Relaxed structures from a DFT study of gaseous AuCl(CO); name: carbonylchlorogold

They can include metastable forms and fragments. An ion may have rearranged or come apart. Learned potentials proposed many of the starting structures.

The neutral form of AuCl(CO) (1 Au, 1 C, 1 Cl and 1 O atoms, singlet), relaxed in ωB97X-D3(BJ):
4
pbc="F F F"
Au 0.415 -0.489 0.212
Cl 1.807 -2.091 0.921
C -0.764 0.883 -0.389
O -1.457 1.697 -0.743

The cation of AuCl(CO) (1 Au, 1 C, 1 Cl and 1 O atoms, charge +1, doublet), relaxed in ωB97X-D3(BJ):
4
pbc="F F F"
Au 0.446 -0.503 0.236
Cl 1.851 -2.108 0.98
C -0.8 0.912 -0.424
O -1.497 1.699 -0.792

The anion of AuCl(CO) (1 Au, 1 C, 1 Cl and 1 O atoms, charge -1, doublet), relaxed in ωB97X-D3(BJ):
4
pbc="F F F"
Au 0.39 -0.458 0.242
Cl 1.859 -2.221 0.75
C -0.877 1.076 -0.024
O -1.372 1.603 -0.967
